Relaxed crystal structures

LaF3 (Fm-3m), relaxed in r2SCAN:
{"group": "Fm-3m", "cell": {"a": 5.818}, "sites": [["La", "4a", 0, 0, 0], ["F", "4b", 0.5, 0.5, 0.5], ["F", "8c", 0.25, 0.25, 0.25]]}

LaF3 (P-3m1), relaxed in r2SCAN:
{"group": "P-3m1", "cell": {"a": 4.209, "c": 4.655}, "sites": [["La", "1a", 0, 0, 0], ["F", "1b", 0, 0, 0.5], ["F", "2d", "1/3", "2/3", 0.1005]]}

LaF3 (P63/m), relaxed in r2SCAN:
{"group": "P6_3/m", "cell": {"a": 6.261, "c": 3.886}, "sites": [["La", "2c", "1/3", "2/3", 0.25], ["F", "6h", 0.4127, 0.3261, 0.25]]}

LaF3 (Pm-3n), relaxed in r2SCAN:
{"group": "Pm-3n", "cell": {"a": 4.631}, "sites": [["La", "2a", 0, 0, 0], ["F", "6c", 0.25, 0, 0.5]]}

LaF3 (Pnma), relaxed in r2SCAN:
{"group": "Pnma", "cell": {"a": 6.994, "b": 7.321, "c": 4.468}, "sites": [["La", "4c", 0.3628, 0.25, 0.0575], ["F", "4c", 0.5154, 0.25, 0.5634], ["F", "8d", 0.1648, 0.0695, 0.4092]]}
